Relaxed structures from a DFT study of interstitial H near the interface of monoclinic HfO2(001) on amorphous SiO2

They can include metastable forms and reference structures, such as a clean host or a free molecule. Learned potentials proposed many of the starting structures, and made any amorphous part.

A periodic cell (HHf50O178Si39, charge -1), relaxed in r2SCAN:
268
Lattice="11.4649 0 0 0.1224 11.5557 0 0 0 26.6217" pbc="T T T"
O 0.586 4.089 0.03
O 10.515 1.862 0.086
O 2.881 8.665 0.09
O 7.953 8.857 0.136
O 3.452 11.321 0.095
O 1.21 6.763 0.229
O 6.059 4.161 0.278
O 2.766 2.294 0.486
O 9.737 5.359 0.536
O 0.6 9.362 0.518
O 7.45 0.293 0.62
Hf 5.68 11.42 0.684
O 5.418 7.024 0.825
Hf 3.494 6.783 0.971
Hf 10.001 9.046 0.997
Hf 7.746 4.597 1.069
Hf 0.787 2.277 1.213
Hf 9.115 0.857 1.388
Hf 4.708 3.209 1.378
Hf 0.091 5.62 1.544
Hf 2.408 10.123 1.549
O 8.297 2.779 1.737
Hf 6.821 8.002 1.671
O 1.195 0.349 1.781
O 3.572 4.896 1.756
O 5.859 9.75 1.897
O 10.684 7.425 2.071
O 5.471 1.477 2.37
O 7.759 6.184 2.42
O 10.126 10.754 2.412
O 0.897 3.818 2.533
O 3.291 8.398 2.576
O 10.812 1.793 2.734
O 8.615 8.709 2.736
O 6.266 4.072 2.794
O 1.701 6.317 2.82
O 3.862 10.998 2.781
O 3.515 2.868 3.241
O 8.139 0.624 3.272
O 10.347 5.167 3.257
O 1.238 9.766 3.277
O 5.922 7.619 3.522
Hf 0.208 0.037 3.642
Hf 7.132 2.366 3.639
Hf 2.61 4.652 3.685
Hf 9.504 7.01 3.71
Hf 4.841 9.376 3.741
Hf 3.979 1.082 4.024
Hf 10.855 3.396 4.137
Hf 6.321 5.707 4.141
Hf 1.767 7.96 4.121
Hf 8.669 10.358 4.077
O 1.937 0.808 4.416
O 6.658 10.084 4.447
O 8.85 3.084 4.487
O 4.319 5.43 4.463
O 11.231 7.573 4.599
O 5.871 1.359 5.027
O 10.546 10.578 5.049
O 1.303 3.659 5.1
O 8.217 5.955 5.109
O 3.646 8.271 5.159
O 11.143 1.496 5.335
O 6.594 3.816 5.371
O 2.059 6.1 5.421
O 8.947 8.417 5.38
O 4.375 10.747 5.351
O 3.595 2.063 5.915
O 1.363 9.001 5.93
O 8.282 11.333 5.924
O 10.495 4.405 5.97
O 5.957 6.604 6.057
Hf 1.59 1.759 6.273
Hf 8.478 4.082 6.328
Hf 10.848 8.643 6.343
Hf 6.284 10.991 6.284
Hf 3.932 6.379 6.363
Hf 9.908 0.442 6.698
Hf 5.322 2.771 6.7
Hf 3.108 9.675 6.735
Hf 0.773 5.085 6.779
Hf 7.698 7.367 6.771
O 2.137 11.469 7.045
O 8.966 2.26 7.123
O 4.358 4.549 7.13
O 6.71 9.146 7.091
O 11.317 6.878 7.246
O 10.881 10.304 7.649
O 6.214 1.073 7.653
O 1.654 3.376 7.713
O 8.576 5.676 7.767
O 4.005 7.978 7.765
O 4.783 10.545 7.932
O 0.099 1.314 7.951
O 7.014 3.652 7.987
O 2.446 5.941 8.042
O 9.35 8.216 8.036
O 8.823 0.103 8.518
O 4.285 2.451 8.545
O 2.01 9.32 8.513
O 11.155 4.726 8.631
O 6.667 7.054 8.686
Hf 7.909 1.894 8.89
Hf 5.666 8.826 8.93
Hf 1.088 11.133 8.872
Hf 3.319 4.225 8.963
Hf 10.23 6.534 9.063
Hf 4.705 0.616 9.276
Hf 9.382 9.855 9.346
Hf 0.163 2.911 9.367
Hf 7.103 5.225 9.422
Hf 2.493 7.572 9.443
O 2.708 0.267 9.672
O 7.394 9.551 9.719
O 9.637 2.453 9.866
O 5.096 4.91 9.852
O 0.528 7.122 9.919
O 6.592 0.849 10.246
O 11.26 10.139 10.205
O 2.028 3.182 10.307
O 8.961 5.394 10.406
O 4.426 7.744 10.392
O 7.329 3.305 10.531
O 5.135 10.24 10.507
O 0.461 1.004 10.55
O 2.827 5.609 10.631
O 9.689 7.928 10.731
O 4.32 1.618 11.082
O 2.107 8.857 11.11
O 8.967 10.969 11.135
O 11.254 3.876 11.263
Hf 2.317 1.215 11.531
O 6.712 6.127 11.521
Hf 9.214 3.635 11.584
Hf 4.709 5.93 11.618
Hf 7.06 10.464 11.593
Hf 0.113 8.264 11.706
Hf 6.134 2.201 11.787
Hf 10.751 11.544 11.829
Hf 3.852 9.473 11.894
Hf 1.561 4.593 12.024
Hf 8.414 7.032 12.366
O 7.532 8.765 12.37
O 3.024 11.15 12.363
O 5.009 3.852 12.483
O 1.461 6.884 12.559
O 10.994 9.845 12.714
O 9.638 1.658 12.801
O 7.205 0.672 12.875
O 2.541 2.891 12.858
O 4.002 7.729 13.01
O 7.607 3.077 13.051
O 9.363 4.936 13.091
O 5.459 10.503 13.075
O 0.689 0.655 13.157
O 10.486 7.078 13.175
O 3.291 5.401 13.259
Si 4.004 3.103 13.547
O 4.77 1.59 13.628
Si 8.245 1.706 13.645
Si 2.712 6.888 13.581
O 0.491 4.789 13.658
Si 10.598 5.588 13.934
Si 5.024 0.031 14.237
O 8.058 6.912 14.348
O 1.584 9.802 14.262
Si 0.823 11.273 14.465
O 3.922 3.562 15.051
O 2.279 7.378 15.066
O 3.926 10.988 15.075
O 10.782 11.02 15.068
O 8.191 1.662 15.271
O 6.135 0.209 15.385
O 10.414 5.39 15.534
Si 1.58 8.768 15.528
O 8.926 9.114 15.512
O 1.528 0.386 15.713
Si 8.208 7.657 15.752
O 11.49 8.615 15.925
Si 10.321 9.756 15.986
Si 6.885 1.346 16.235
Si 2.899 11.078 16.302
O 5.982 2.69 16.449
O 6.751 7.831 16.411
Si 4.601 3.554 16.504
O 2.415 9.561 16.683
O 4.806 5.108 16.87
O 9.036 6.915 16.965
Si 10.252 5.858 17.07
O 3.488 2.911 17.474
O 10.187 10.274 17.494
O 3.428 0.264 17.568
O 0.15 6.566 17.584
O 7.212 0.729 17.692
O 4.57 7.669 17.685
Si 6.086 8.264 17.804
O 6.301 9.855 17.894
Si 4.198 6.115 17.994
O 2.612 5.95 18.125
O 9.997 4.678 18.194
Si 3.056 1.639 18.353
O 1.477 1.624 18.656
Si 7.015 11.046 18.722
Si 1.197 6.327 18.786
Si 10.035 10.518 19.069
O 6.681 7.624 19.183
O 10.724 0.299 19.446
O 4.928 5.671 19.36
O 8.443 10.638 19.389
O 3.942 1.711 19.683
Si 10.688 4.335 19.658
O 0.643 5.119 19.702
O 1.335 7.66 19.67
Si 0.359 1.413 19.816
O 10.986 2.775 19.907
O 10.717 9.299 19.895
O 5.931 11.388 19.865
Si 6.171 6.388 20.108
O 7.387 5.357 20.3
O 1.762 10.097 20.441
Si 0.696 8.867 20.506
Si 4.773 0.759 20.684
O 9.787 4.783 20.916
O 1.158 0.983 21.18
Si 8.307 4.867 21.549
O 3.758 11.49 21.522
O 5.73 1.681 21.567
O 5.595 6.824 21.561
Si 2.153 11.208 21.571
O 7.777 3.39 22.046
O 5.312 4.219 22.048
O 0.511 8.458 22.065
Si 6.252 2.95 22.393
Si 5.167 5.722 22.681
O 8.222 5.925 22.754
O 1.681 10.593 23.012
O 3.636 5.862 23.132
Si 0.717 9.318 23.421
O 6.084 2.452 23.935
O 6.084 5.807 23.988
O 10.757 9.809 23.972
Si 7.558 6.524 24.181
O 10.106 0.703 24.332
O 1.693 4.771 24.323
H 9.095 7.078 24.343
O 11.312 2.962 24.392
O 7.024 8.078 24.389
O 8.266 10.365 24.495
O 3.539 1.397 24.576
Si 3.228 5.19 24.554
O 1.325 8.402 24.602
O 10.661 5.446 24.764
Si 9.781 10.766 24.815
Si 4.803 2.418 24.903
O 4.094 3.855 24.894
Si 0.34 4.367 25.048
Si 11.11 1.599 25.189
Si 7.254 9.379 25.313
O 1.127 1.009 25.641
O 7.969 5.792 25.684
O 3.469 6.192 25.742
Si 9.604 6.283 25.684
O 5.944 10.208 25.738
Si 2.753 1.076 25.963
O 10.215 7.72 26.138
Si 1.373 8.246 26.207
O 5.197 1.816 26.375
O 9.957 10.794 26.431

A periodic cell (HHf50O178Si39, charge -1), relaxed in r2SCAN:
268
Lattice="11.4649 0 0 0.1224 11.5557 0 0 0 26.6217" pbc="T T T"
O 0.546 4.112 0.047
O 2.811 8.66 0.012
O 9.87 10.88 -0.002
O 7.929 8.831 0.137
O 3.402 11.33 0.066
O 10.455 1.931 0.158
O 1.155 6.749 0.217
O 6.122 4.171 0.303
O 2.771 2.303 0.527
O 9.635 5.306 0.547
O 0.549 9.287 0.531
Hf 5.677 11.421 0.631
O 7.409 0.34 0.686
O 5.407 7.046 0.747
Hf 3.481 6.807 0.905
Hf 9.98 9.036 1.017
Hf 0.764 2.248 1.224
Hf 7.731 4.511 1.239
Hf 4.687 3.208 1.38
Hf 9.115 0.812 1.452
Hf 2.356 10.092 1.499
Hf 0.118 5.6 1.58
O 3.573 4.925 1.745
Hf 6.783 8.001 1.669
O 1.145 0.316 1.77
O 8.283 2.726 1.844
O 5.81 9.747 1.855
O 10.609 7.364 2.029
O 5.436 1.473 2.371
O 0.887 3.793 2.548
O 7.72 6.182 2.462
O 3.252 8.373 2.527
O 10.109 10.696 2.49
O 8.582 8.681 2.743
O 10.798 1.759 2.764
O 6.26 4.05 2.826
O 1.646 6.29 2.836
O 3.806 10.98 2.774
O 3.51 2.872 3.234
O 10.304 5.128 3.248
O 8.119 0.58 3.327
O 1.225 9.745 3.276
O 5.854 7.599 3.494
Hf 0.193 0.005 3.665
Hf 7.111 2.318 3.687
Hf 2.596 4.637 3.693
Hf 9.471 6.979 3.717
Hf 4.798 9.375 3.721
Hf 3.951 1.063 4.012
Hf 1.745 7.95 4.119
Hf 8.651 10.311 4.116
Hf 10.837 3.368 4.158
Hf 6.292 5.71 4.166
O 1.917 0.808 4.41
O 6.622 10.05 4.444
O 8.832 3.054 4.517
O 4.299 5.404 4.479
O 11.204 7.568 4.579
O 5.841 1.32 5.041
O 1.288 3.646 5.108
O 8.195 5.935 5.123
O 3.622 8.259 5.141
O 10.537 10.554 5.087
O 4.343 10.734 5.343
O 11.129 1.475 5.354
O 6.574 3.788 5.389
O 2.042 6.085 5.426
O 8.927 8.393 5.389
O 3.576 2.053 5.909
O 1.345 8.975 5.932
O 10.478 4.388 5.978
O 8.259 11.29 5.955
O 5.936 6.599 6.058
Hf 1.575 1.742 6.284
Hf 8.459 4.058 6.348
Hf 6.255 10.965 6.287
Hf 3.907 6.36 6.375
Hf 10.833 8.624 6.352
Hf 9.893 0.415 6.72
Hf 5.298 2.749 6.713
Hf 3.091 9.656 6.735
Hf 0.759 5.064 6.789
Hf 7.684 7.346 6.79
O 2.118 11.446 7.041
O 8.948 2.235 7.132
O 4.347 4.536 7.142
O 6.691 9.121 7.095
O 11.303 6.857 7.245
O 6.197 1.05 7.661
O 1.642 3.354 7.721
O 10.87 10.274 7.669
O 8.563 5.655 7.778
O 3.991 7.96 7.762
O 4.765 10.525 7.929
O 0.087 1.291 7.961
O 7.002 3.63 8
O 9.337 8.193 8.043
O 2.433 5.92 8.052
O 8.821 0.085 8.538
O 4.268 2.432 8.549
O 2.002 9.301 8.518
O 11.147 4.707 8.637
O 6.653 7.032 8.692
Hf 7.899 1.873 8.903
Hf 5.655 8.808 8.936
Hf 1.079 11.113 8.883
Hf 3.311 4.209 8.979
Hf 10.222 6.512 9.075
Hf 4.697 0.596 9.284
Hf 0.156 2.891 9.378
Hf 7.094 5.204 9.438
Hf 9.38 9.831 9.361
Hf 2.486 7.555 9.455
O 2.699 0.254 9.669
O 7.386 9.534 9.717
O 9.628 2.442 9.864
O 5.087 4.888 9.863
O 0.522 7.101 9.929
O 11.262 10.117 10.219
O 6.587 0.828 10.254
O 2.021 3.166 10.316
O 8.956 5.373 10.407
O 4.422 7.726 10.391
O 7.322 3.285 10.542
O 5.126 10.223 10.507
O 0.453 0.985 10.556
O 2.822 5.591 10.647
O 9.685 7.909 10.741
O 4.316 1.605 11.081
O 2.107 8.829 11.122
O 8.969 10.94 11.146
O 11.249 3.857 11.271
Hf 2.31 1.198 11.536
O 6.709 6.104 11.532
Hf 9.208 3.612 11.59
Hf 4.706 5.907 11.636
Hf 7.057 10.444 11.595
Hf 0.115 8.237 11.724
Hf 6.131 2.176 11.801
Hf 10.755 11.514 11.844
Hf 3.856 9.451 11.903
Hf 1.556 4.574 12.045
Hf 8.417 7.018 12.378
O 7.516 8.742 12.364
O 3.029 11.13 12.352
O 5.009 3.833 12.495
O 1.467 6.862 12.583
O 10.994 9.815 12.73
O 9.643 1.639 12.792
O 7.213 0.646 12.88
O 2.543 2.87 12.864
O 4.014 7.695 13.005
O 7.61 3.049 13.06
O 9.34 4.926 13.084
O 5.468 10.485 13.076
O 0.702 0.64 13.153
O 10.492 7.047 13.175
O 3.29 5.375 13.284
O 4.786 1.566 13.62
Si 8.257 1.679 13.649
Si 4.005 3.075 13.556
Si 2.722 6.869 13.6
O 0.472 4.762 13.668
Si 10.576 5.557 13.942
Si 5.052 0.013 14.244
O 1.609 9.804 14.266
O 8.114 6.947 14.366
Si 0.856 11.278 14.476
O 3.915 3.496 15.068
O 2.313 7.387 15.078
O 3.952 10.969 15.071
O 10.821 11.031 15.089
O 8.229 1.627 15.27
O 6.161 0.199 15.393
O 10.351 5.319 15.53
Si 1.611 8.779 15.541
O 8.963 9.156 15.568
O 1.575 0.407 15.702
Si 8.27 7.684 15.776
O 11.523 8.62 15.933
Si 10.373 9.778 16.034
Si 6.926 1.328 16.245
Si 2.936 11.094 16.308
O 6.039 2.688 16.425
O 6.805 7.822 16.422
Si 4.657 3.55 16.491
O 2.445 9.582 16.689
O 4.869 5.124 16.768
O 9.118 6.945 16.976
Si 10.294 5.84 17.06
O 0.262 6.475 17.445
O 3.491 0.3 17.544
O 3.59 2.948 17.528
O 10.304 10.292 17.544
O 7.259 0.729 17.707
O 4.618 7.67 17.668
Si 6.128 8.283 17.799
Si 4.267 6.099 17.925
O 6.377 9.866 17.89
O 2.692 5.885 18.089
O 10.032 4.727 18.248
Si 3.132 1.656 18.371
O 1.55 1.669 18.649
Si 1.28 6.376 18.693
Si 7.101 11.038 18.747
Si 10.157 10.55 19.127
O 6.713 7.653 19.187
O 5.041 5.614 19.257
O 1.471 7.808 19.369
O 8.54 10.639 19.398
O 10.767 0.395 19.46
O 4.032 1.686 19.691
Si 10.766 4.419 19.701
O 0.67 5.289 19.728
Si 0.446 1.472 19.832
O 11.122 2.873 19.941
O 6.007 11.348 19.893
O 10.891 9.376 19.967
Si 6.199 6.394 20.062
O 7.441 5.419 20.339
O 1.926 10.214 20.3
Si 0.945 8.905 20.436
Si 4.86 0.746 20.706
O 9.845 4.831 20.973
O 1.262 1.044 21.174
O 5.889 1.692 21.51
O 5.515 6.801 21.483
Si 8.373 4.984 21.588
Si 2.216 11.222 21.559
O 3.842 11.54 21.589
O 1.058 8.34 21.923
O 5.256 4.176 21.969
O 7.781 3.57 22.181
Si 6.272 2.98 22.378
Si 5.053 5.678 22.555
O 8.315 6.161 22.726
H 10.624 9.129 22.797
O 1.621 10.578 22.909
O 3.552 5.805 23.066
Si 0.56 9.266 23.314
O 6.041 2.463 23.906
O 6.003 5.804 23.861
Si 7.391 6.584 24.007
O 1.689 4.683 24.326
O 7.104 8.146 24.265
O 11.173 3.047 24.416
O 9.937 0.82 24.462
Si 3.198 5.18 24.523
O 1.202 8.218 24.497
O 8.525 10.228 24.512
O 3.49 1.442 24.584
O 11.331 10.198 24.618
O 10.702 5.55 24.775
Si 4.776 2.432 24.89
O 4.117 3.893 24.917
Si 9.941 10.83 24.978
Si 0.321 4.4 25.062
Si 11.013 1.696 25.238
O 8.124 6.018 25.347
Si 7.364 9.396 25.28
O 6.065 10.273 25.649
O 1.069 1.177 25.704
O 3.435 6.22 25.677
Si 9.67 6.233 25.803
Si 2.711 1.111 25.969
O 10.107 7.745 26.043
Si 1.297 8.219 26.096
O 5.188 1.839 26.363

A periodic cell (HHf50O178Si39, charge -1), relaxed in r2SCAN:
268
Lattice="11.4649 0 0 0.1224 11.5557 0 0 0 26.6217" pbc="T T T"
O 0.668 4.063 0.009
O 7.995 8.731 0.032
O 3.416 11.313 0.049
O 2.686 8.621 0.099
O 10.502 1.867 0.153
O 6.244 4.184 0.31
O 1.12 6.732 0.272
O 2.806 2.289 0.494
O 9.676 4.953 0.632
O 7.453 0.183 0.707
O 0.526 9.391 0.675
Hf 5.663 11.392 0.749
O 5.271 7.103 0.774
Hf 3.317 6.784 0.983
Hf 9.937 9.073 1.027
Hf 0.811 2.257 1.227
Hf 7.876 4.457 1.284
Hf 9.127 0.794 1.437
Hf 4.797 3.24 1.378
Hf 11.383 5.52 1.462
Hf 2.387 10.098 1.519
Hf 6.761 7.917 1.615
O 1.194 0.339 1.781
O 3.631 4.884 1.766
O 8.263 2.614 1.877
O 10.468 7.319 1.914
O 5.894 9.698 1.899
O 5.492 1.462 2.383
O 10.128 10.678 2.415
O 0.856 3.804 2.532
O 7.729 6.161 2.458
O 3.284 8.406 2.57
O 8.553 8.702 2.727
O 3.915 10.997 2.719
O 10.813 1.75 2.76
O 1.722 6.315 2.772
O 6.268 4.006 2.861
O 3.51 2.845 3.213
O 8.16 0.55 3.344
O 10.338 5.161 3.327
O 1.278 9.773 3.31
O 5.883 7.568 3.486
Hf 2.597 4.637 3.644
Hf 0.219 0.012 3.658
Hf 7.131 2.283 3.707
Hf 9.455 6.985 3.7
Hf 4.836 9.348 3.723
Hf 3.969 1.066 4.006
Hf 1.77 7.934 4.1
Hf 8.647 10.289 4.113
Hf 10.853 3.365 4.154
Hf 6.291 5.681 4.165
O 1.938 0.794 4.412
O 8.845 3.06 4.514
O 4.296 5.385 4.485
O 11.202 7.633 4.499
O 6.639 10.035 4.474
O 5.848 1.298 5.055
O 1.301 3.637 5.097
O 8.197 5.929 5.123
O 10.539 10.553 5.058
O 3.647 8.237 5.154
O 11.145 1.466 5.35
O 4.346 10.717 5.333
O 6.587 3.771 5.408
O 2.029 6.088 5.404
O 8.927 8.383 5.381
O 3.589 2.05 5.91
O 1.359 8.95 5.937
O 10.491 4.357 5.998
O 8.266 11.276 5.969
O 5.937 6.586 6.061
Hf 1.587 1.745 6.276
Hf 8.47 4.057 6.347
Hf 10.845 8.629 6.32
Hf 6.256 10.965 6.292
Hf 3.905 6.359 6.359
Hf 9.897 0.414 6.706
Hf 5.304 2.748 6.718
Hf 3.097 9.651 6.724
Hf 0.767 5.062 6.771
Hf 7.684 7.343 6.782
O 2.124 11.446 7.037
O 8.949 2.229 7.13
O 4.351 4.534 7.144
O 6.69 9.114 7.099
O 11.284 6.848 7.204
O 10.876 10.275 7.648
O 6.204 1.052 7.672
O 1.649 3.357 7.718
O 8.569 5.656 7.782
O 3.995 7.959 7.767
O 4.769 10.529 7.929
O 0.093 1.298 7.957
O 7.011 3.632 8.009
O 2.431 5.928 8.034
O 9.339 8.2 8.03
O 8.838 0.092 8.541
O 2.007 9.309 8.511
O 4.27 2.435 8.557
O 11.158 4.719 8.64
O 6.66 7.037 8.696
Hf 7.908 1.875 8.902
Hf 5.66 8.81 8.931
Hf 1.085 11.119 8.869
Hf 3.312 4.215 8.965
Hf 10.225 6.521 9.052
Hf 4.702 0.599 9.284
Hf 9.379 9.832 9.347
Hf 0.159 2.899 9.368
Hf 7.099 5.207 9.433
Hf 2.493 7.564 9.436
O 2.703 0.256 9.674
O 7.386 9.548 9.716
O 9.633 2.455 9.871
O 5.09 4.898 9.858
O 0.521 7.129 9.897
O 11.258 10.128 10.206
O 6.59 0.838 10.259
O 2.023 3.172 10.313
O 8.96 5.398 10.423
O 4.423 7.734 10.394
O 0.456 0.996 10.548
O 7.33 3.297 10.544
O 5.13 10.233 10.508
O 2.818 5.603 10.626
O 9.681 7.931 10.721
O 4.318 1.609 11.086
O 2.108 8.857 11.103
O 8.965 10.953 11.144
O 11.253 3.87 11.269
Hf 2.311 1.212 11.529
O 6.708 6.117 11.529
Hf 9.216 3.634 11.595
Hf 4.705 5.928 11.615
Hf 7.056 10.459 11.593
Hf 0.114 8.268 11.688
Hf 6.132 2.195 11.793
Hf 10.748 11.537 11.825
Hf 3.846 9.475 11.894
Hf 1.561 4.587 12.022
Hf 8.416 7.029 12.353
O 7.521 8.754 12.361
O 3.025 11.152 12.37
O 5.006 3.85 12.479
O 1.459 6.891 12.552
O 11.006 9.842 12.714
O 9.638 1.657 12.796
O 7.206 0.668 12.883
O 2.539 2.89 12.862
O 4 7.736 13.013
O 0.691 0.668 13.146
O 7.604 3.075 13.059
O 9.366 4.929 13.113
O 10.486 7.077 13.146
O 5.462 10.505 13.083
O 3.288 5.407 13.256
Si 4.003 3.101 13.542
O 4.768 1.59 13.632
Si 8.248 1.705 13.645
Si 2.708 6.896 13.575
O 0.496 4.792 13.657
Si 10.609 5.602 13.927
Si 5.026 0.034 14.242
O 8.081 6.937 14.345
O 1.594 9.825 14.259
Si 0.829 11.293 14.456
O 3.936 3.575 15.042
O 2.276 7.396 15.06
O 3.932 10.988 15.085
O 10.783 11.042 15.051
O 8.205 1.665 15.271
O 6.132 0.233 15.395
O 10.462 5.46 15.536
Si 1.579 8.788 15.518
O 8.919 9.145 15.55
O 1.532 0.411 15.705
Si 8.206 7.677 15.75
O 11.484 8.633 15.897
Si 10.329 9.785 15.982
Si 6.896 1.369 16.233
Si 2.896 11.098 16.302
O 6.008 2.725 16.446
O 6.741 7.83 16.397
Si 4.624 3.587 16.488
O 2.398 9.585 16.686
O 4.809 5.151 16.84
O 9.012 6.923 16.971
Si 10.263 5.911 17.069
O 3.517 2.952 17.468
O 10.249 10.326 17.488
O 3.43 0.292 17.562
O 0.108 6.68 17.632
O 7.233 0.755 17.691
O 4.558 7.715 17.656
Si 6.084 8.283 17.786
Si 4.164 6.161 17.94
O 6.362 9.864 17.877
O 2.574 6.015 18.04
O 10.049 4.696 18.164
Si 3.099 1.677 18.347
O 1.526 1.694 18.675
Si 7.064 11.059 18.709
Si 1.203 6.416 18.781
Si 10.097 10.581 19.061
O 6.634 7.631 19.184
O 4.838 5.705 19.335
O 10.764 0.377 19.443
O 8.5 10.675 19.376
O 4.029 1.747 19.65
Si 10.727 4.394 19.637
O 0.666 5.204 19.706
O 1.413 7.734 19.675
Si 0.408 1.48 19.831
O 11.039 2.848 19.941
O 10.807 9.381 19.891
O 5.97 11.371 19.852
Si 6.102 6.382 20.073
O 7.304 5.32 20.218
O 1.863 10.185 20.437
Si 0.789 8.961 20.503
Si 4.869 0.81 20.656
O 9.774 4.877 20.849
O 1.215 1.052 21.19
O 3.724 0.045 21.539
O 5.907 1.73 21.459
Si 8.296 4.988 21.458
O 5.549 6.775 21.553
Si 2.244 11.297 21.577
O 7.806 3.575 22.137
O 5.282 4.168 22.077
O 0.601 8.573 22.064
Si 6.315 2.964 22.398
O 8.223 6.24 22.497
Si 5.139 5.673 22.677
O 1.796 10.682 23.02
O 3.649 5.827 23.208
Si 0.794 9.44 23.425
H 10.076 7.595 23.508
O 6.142 2.358 23.897
O 6.159 5.787 23.939
Si 7.495 6.68 23.907
O 10.834 10.012 23.908
O 7.042 8.213 24.17
O 1.87 4.354 24.293
O 10.02 0.812 24.383
O 11.11 3.081 24.441
O 8.298 10.387 24.485
O 3.581 1.431 24.591
Si 3.284 5.059 24.601
O 1.321 8.509 24.62
O 11.123 5.676 24.677
Si 10.103 6.902 24.791
Si 9.796 10.841 24.814
Si 4.899 2.37 24.922
O 4.329 3.867 24.957
Si 0.461 4.348 25.038
O 8.582 6.339 25.066
Si 11.04 1.697 25.23
Si 7.27 9.4 25.276
O 1.108 1.141 25.608
O 3.329 6.079 25.783
O 5.966 10.189 25.76
O 10.612 7.957 25.924
Si 2.748 1.104 25.952
Si 1.087 8.234 26.23
O 5.292 1.798 26.397
O 9.952 10.805 26.428
